Relaxed surfaces of FeCo4Ni4 (I4/mmm)

Miller indices refer to the conventional cell with roughly a = 7.5 Å, c = 3.5 Å. A slab's termination, or an adsorbate's site, needn't be the most stable one. Unless it was free, the lattice is the bulk crystal's, which may come from another functional.

A (301) slab (20 Co, 5 Fe and 20 Ni atoms, net moment 61.3 μB), relaxed in RPBE:
45
Lattice="7.5546 0 0 3.7773 6.5489 0 0 0 22.3898" pbc="T T F"
Ni 1.265 0.72 7.093
Fe 3.777 0.708 7.091
Ni 6.289 0.72 7.093
Co 2.515 2.915 7.14
Co 5.039 2.915 7.14
Ni 7.555 2.902 7.112
Ni 3.777 5.092 7.079
Co 6.284 5.066 7.154
Co 8.826 5.066 7.154
Co 2.515 1.444 9.128
Co 5.039 1.444 9.128
Ni 7.555 1.453 9.143
Ni 6.287 3.638 9.144
Ni 8.823 3.638 9.144
Fe 3.777 3.657 9.123
Co 5.053 5.838 9.1
Ni 7.555 5.833 9.138
Co 10.056 5.838 9.1
Fe 0 0 11.195
Ni 2.508 0 11.195
Ni 5.046 0 11.195
Co 1.27 2.185 11.194
Ni 3.777 2.187 11.175
Co 6.285 2.185 11.194
Co 5.047 4.364 11.196
Ni 7.555 4.362 11.215
Co 10.062 4.364 11.196
Ni 2.509 2.911 13.245
Ni 5.045 2.911 13.245
Ni 3.777 5.096 13.247
Co 1.276 0.711 13.29
Ni 3.777 0.716 13.252
Co 6.279 0.711 13.29
Fe 7.555 2.892 13.266
Co 6.292 5.105 13.261
Co 8.817 5.105 13.261
Co 2.506 1.483 15.236
Co 5.048 1.483 15.236
Co 6.293 3.634 15.25
Co 8.817 3.634 15.25
Ni 7.555 1.457 15.311
Ni 3.777 3.647 15.278
Ni 5.043 5.829 15.297
Fe 7.555 5.841 15.299
Ni 10.067 5.829 15.297

A (301) slab with O added as an adsorbate (20 Co, 5 Fe, 20 Ni and 1 O atoms, net moment 63.1 μB), relaxed in RPBE with the first 27 atoms held:
46
Lattice="7.5546 0 0 3.7773 6.5489 0 0 0 22.3898" pbc="T T F"
Ni 1.265 0.72 5.843
Fe 3.777 0.708 5.841
Ni 6.289 0.72 5.843
Ni 3.777 5.092 5.829
Co 2.515 2.915 5.89
Co 5.039 2.915 5.89
Ni 7.555 2.902 5.862
Co 6.284 5.066 5.904
Co 8.826 5.066 5.904
Co 2.515 1.444 7.878
Co 5.039 1.444 7.878
Ni 7.555 1.453 7.893
Ni 6.287 3.638 7.894
Ni 8.823 3.638 7.894
Fe 3.777 3.657 7.873
Co 5.053 5.838 7.85
Ni 7.555 5.833 7.888
Co 10.056 5.838 7.85
Fe 0 0 9.945
Ni 2.508 0 9.945
Ni 5.046 0 9.945
Co 1.27 2.185 9.944
Ni 3.777 2.187 9.925
Co 6.285 2.185 9.944
Co 5.047 4.364 9.946
Co 10.062 4.364 9.946
Ni 7.555 4.362 9.965
Co 1.284 0.722 12.04
Ni 3.777 0.708 12.019
Co 6.27 0.722 12.04
Ni 2.515 2.894 12.003
Ni 5.04 2.894 12.003
Fe 7.555 2.892 12.001
Ni 3.777 5.101 11.972
Co 6.294 5.102 12.001
Co 8.815 5.102 12.001
Ni 7.555 1.468 14.031
Co 6.302 3.644 13.972
Co 8.807 3.644 13.972
Ni 3.777 3.688 13.999
Ni 5.013 5.811 14.005
Ni 10.096 5.811 14.005
Co 2.458 1.52 14.072
Co 5.097 1.52 14.072
Fe 7.555 5.806 14.126
O 3.777 0.786 15.211

A (301) slab with O added as an adsorbate (20 Co, 5 Fe, 20 Ni and 1 O atoms, net moment 62.9 μB), relaxed in RPBE with the first 27 atoms held:
46
Lattice="7.5546 0 0 3.7773 6.5489 0 0 0 22.3898" pbc="T T F"
Ni 1.265 0.72 5.843
Fe 3.777 0.708 5.841
Ni 6.289 0.72 5.843
Ni 3.777 5.092 5.829
Co 2.515 2.915 5.89
Co 5.039 2.915 5.89
Ni 7.555 2.902 5.862
Co 6.284 5.066 5.904
Co 8.826 5.066 5.904
Co 2.515 1.444 7.878
Co 5.039 1.444 7.878
Ni 7.555 1.453 7.893
Ni 6.287 3.638 7.894
Ni 8.823 3.638 7.894
Fe 3.777 3.657 7.873
Co 5.053 5.838 7.85
Ni 7.555 5.833 7.888
Co 10.056 5.838 7.85
Fe 0 0 9.945
Ni 2.508 0 9.945
Ni 5.046 0 9.945
Co 1.27 2.185 9.944
Ni 3.777 2.187 9.925
Co 6.285 2.185 9.944
Co 5.047 4.364 9.946
Co 10.062 4.364 9.946
Ni 7.555 4.362 9.965
Co 1.279 0.716 12.012
Ni 3.777 0.706 12.01
Co 6.276 0.716 12.012
Ni 2.502 2.918 11.994
Ni 5.053 2.917 11.994
Fe 7.554 2.902 12.046
Ni 3.777 5.09 11.976
Co 6.297 5.096 12.026
Co 8.812 5.096 12.026
Ni 7.554 1.414 14.032
Co 2.505 1.485 13.96
Co 5.049 1.485 13.96
Ni 3.777 3.643 14.003
Ni 5.017 5.844 14.004
Ni 10.091 5.844 14.004
Co 6.252 3.608 14.091
Co 8.857 3.608 14.091
Fe 7.554 5.888 14.143
O 7.554 4.355 15.228

A (301) slab with O added as an adsorbate (20 Co, 5 Fe, 20 Ni and 1 O atoms, net moment 62.8 μB), relaxed in RPBE with the first 27 atoms held:
46
Lattice="7.5546 0 0 3.7773 6.5489 0 0 0 22.3898" pbc="T T F"
Ni 1.265 0.72 5.843
Fe 3.777 0.708 5.841
Ni 6.289 0.72 5.843
Ni 3.777 5.092 5.829
Co 2.515 2.915 5.89
Co 5.039 2.915 5.89
Ni 7.555 2.902 5.862
Co 6.284 5.066 5.904
Co 8.826 5.066 5.904
Co 2.515 1.444 7.878
Co 5.039 1.444 7.878
Ni 7.555 1.453 7.893
Ni 6.287 3.638 7.894
Ni 8.823 3.638 7.894
Fe 3.777 3.657 7.873
Co 5.053 5.838 7.85
Ni 7.555 5.833 7.888
Co 10.056 5.838 7.85
Fe 0 0 9.945
Ni 2.508 0 9.945
Ni 5.046 0 9.945
Co 1.27 2.185 9.944
Ni 3.777 2.187 9.925
Co 6.285 2.185 9.944
Co 5.047 4.364 9.946
Co 10.062 4.364 9.946
Ni 7.555 4.362 9.965
Co 1.279 0.717 12.049
Ni 3.771 0.709 12.022
Co 6.277 0.701 12.022
Ni 2.515 2.901 11.995
Ni 5.039 2.909 11.973
Fe 7.559 2.889 11.987
Ni 3.797 5.106 12.011
Co 6.294 5.106 12.019
Co 8.819 5.099 12.006
Co 5.079 1.501 13.951
Ni 7.522 1.481 14.021
Ni 3.774 3.643 14.004
Co 6.297 3.617 13.955
Co 8.817 3.633 13.972
Ni 10.055 5.825 14.025
Co 2.503 1.514 14.083
Ni 5.004 5.803 14.133
Fe 7.578 5.829 14.151
O 2.521 0.057 15.265
